Relaxed surfaces of Se3Bi4S3 (R3m)

Miller indices refer to the conventional cell with roughly a = 4.1 Å, c = 56.2 Å. A slab's termination, or an adsorbate's site, needn't be the most stable one. Unless it was free, the lattice is the bulk crystal's, which may come from another functional.

A (0001) slab (4 Bi, 3 S and 3 Se atoms), relaxed in r2SCAN+D4 with the first 4 atoms held:
10
Lattice="4.08 0 0 -2.04 3.5334 0 0 0 30.8121" pbc="T T F"
Bi 0 0 12.487
S 0 2.356 13.882
Se 2.04 1.178 16.752
Bi 0 0 18.33
Se 0 0 7.228
Bi 0 2.356 8.812
S 2.04 1.178 10.649
S 0 2.356 20.161
Bi 2.04 1.178 21.997
Se 0 0 23.579

A (11-20) slab (24 Bi, 18 S and 18 Se atoms), relaxed in r2SCAN+D4:
60
Lattice="7.0668 0 0 2.3556 19.2765 0 0 0 24.66" pbc="T T F"
Se 6.92 0.244 7.086
Se 2.473 6.799 7.062
Se 4.602 9.996 7.062
Bi 2.107 1.676 7.184
Bi 7.271 5.383 7.178
Bi 6.88 11.397 7.2
S 4.698 3.526 7.296
S 2.372 13.28 7.328
Bi 4.992 15.129 7.274
S 7.165 16.443 7.278
S 1.159 3.535 8.822
S 5.944 13.221 8.875
Bi 5.689 1.731 8.995
Bi 3.693 5.316 8.983
Bi 3.387 11.443 9.001
Bi 8.472 15.044 9.027
Se 3.331 0.197 9.078
Se 6.05 6.864 9.074
Se 8.107 9.884 9.07
S 3.743 16.423 9.095
Se 6.987 0.126 11.399
Bi 2.236 1.68 11.434
S 4.682 3.528 11.365
Bi 7.125 5.354 11.435
Se 2.378 6.908 11.39
Se 4.664 9.813 11.363
Bi 6.998 11.354 11.432
S 2.356 13.202 11.391
Bi 4.818 15.05 11.455
S 7.087 16.453 11.477
Bi 5.77 1.68 13.227
Bi 3.592 5.354 13.225
Bi 3.464 11.354 13.228
Bi 8.351 15.05 13.205
S 3.554 16.453 13.183
Se 3.454 0.126 13.261
S 1.149 3.528 13.295
Se 5.912 6.908 13.27
Se 8.198 9.813 13.297
S 5.89 13.202 13.269
Se 6.865 0.197 15.582
Se 2.516 6.864 15.586
Se 4.574 9.884 15.59
Bi 4.938 15.044 15.633
S 7.277 16.423 15.565
Bi 2.156 1.731 15.665
Bi 7.226 5.316 15.677
Bi 6.92 11.443 15.659
S 4.692 3.535 15.838
S 2.411 13.221 15.785
S 5.905 13.28 17.332
S 1.165 3.526 17.364
Bi 8.526 15.129 17.386
S 3.632 16.443 17.382
Bi 5.641 1.676 17.476
Bi 3.737 5.383 17.482
Bi 3.347 11.397 17.461
Se 3.386 0.244 17.574
Se 6.006 6.799 17.598
Se 8.135 9.996 17.598

A (0001) slab (4 Bi, 3 S and 3 Se atoms), relaxed in r2SCAN+D4 with the first 4 atoms held:
10
Lattice="4.08 0 0 -2.04 3.5334 0 0 0 30.8662" pbc="T T F"
Bi 0 0 12.474
Se 0 2.356 14.06
Se 2.04 1.178 16.985
Bi 0 0 18.568
Se 0 0 7.229
Bi 0 2.356 8.809
S 2.04 1.178 10.643
S 0 2.356 20.399
Bi 2.04 1.178 22.243
S 0 0 23.634

A (1 0 -1 10) slab (16 Bi, 12 S and 12 Se atoms), relaxed in r2SCAN+D4 with the first 20 atoms held:
40
Lattice="4.08 0 0 0 22.5899 0 0 0 24.0575" pbc="T T F"
Se 2.04 4.103 10.245
Se 0 15.299 10.306
Bi 0 6.068 10.425
S 2.04 8.254 10.47
Bi 0 10.431 10.519
Bi 2.04 17.26 10.488
S 0 19.446 10.532
Bi 2.04 21.615 10.587
Se 0 0.993 10.765
S 2.04 12.235 10.797
Se 0 5.945 13.26
Se 2.04 17.141 13.321
Bi 2.04 7.911 13.44
S 0 10.096 13.485
Bi 2.04 12.273 13.534
Bi 0 19.102 13.503
S 2.04 21.288 13.548
Bi 0 0.868 13.602
Se 2.04 2.836 13.78
S 0 14.077 13.812
Se 0 2.217 7.264
Se 2.04 13.389 7.321
Bi 2.04 3.988 7.455
Bi 0 15.16 7.515
S 0 6.518 7.622
S 2.04 17.659 7.672
Bi 2.04 8.425 7.781
Bi 0 19.561 7.834
Se 2.04 21.661 7.882
S 0 10.362 7.952
Se 2.04 7.855 16.142
Bi 0 9.945 16.178
Se 0 19.075 16.208
Bi 2.04 21.162 16.246
S 2.04 11.855 16.333
S 0 0.495 16.409
Bi 0 14.312 16.466
Bi 2.04 2.974 16.564
S 2.04 15.924 16.6
Se 0 4.754 16.742

A (10-17) slab (16 Bi, 12 S and 12 Se atoms), relaxed in r2SCAN+D4 with the first 16 atoms held:
40
Lattice="4.08 0 0 -2.04 20.9656 0 0 0 27.5007" pbc="T T F"
S 2.04 5.544 11.299
Bi 0 7.684 11.665
Se 2.04 9.606 12.124
Se 0 12.758 12.057
Bi 2.04 14.677 12.517
S 0 16.833 12.876
Bi 2.04 18.981 13.239
Se 0 2.863 13.727
S 0 20.726 13.773
Bi 2.04 4.777 14.19
S 0 6.934 14.548
Bi 2.04 9.073 14.914
Se 2.04 14.147 15.306
Se 0 10.995 15.373
Bi 0 16.066 15.766
S 2.04 18.222 16.125
Se 2.04 20.843 7.26
Bi 2.04 1.617 7.685
S 0 4.076 8.196
Bi 2.04 5.993 8.668
Se 2.04 11.323 8.834
Se 0 8.056 8.967
Bi 0 13.047 9.281
S 2.04 15.537 9.813
Bi 0 17.402 10.227
Se 2.04 1.342 10.457
S 2.04 19.294 10.699
Bi 0 3.246 10.867
Bi -0.001 20.497 16.55
Se 2.04 4.36 16.849
S -0.002 1.27 17.017
Bi 0 6.416 17.208
S 2.04 8.296 17.633
Bi 0 10.733 18.148
Se 0 15.678 18.455
Se 2.04 12.47 18.575
Bi 2.04 17.737 18.749
S -0.002 19.656 19.202
Bi -0.004 1.127 19.674
S 2.035 2.714 20.008
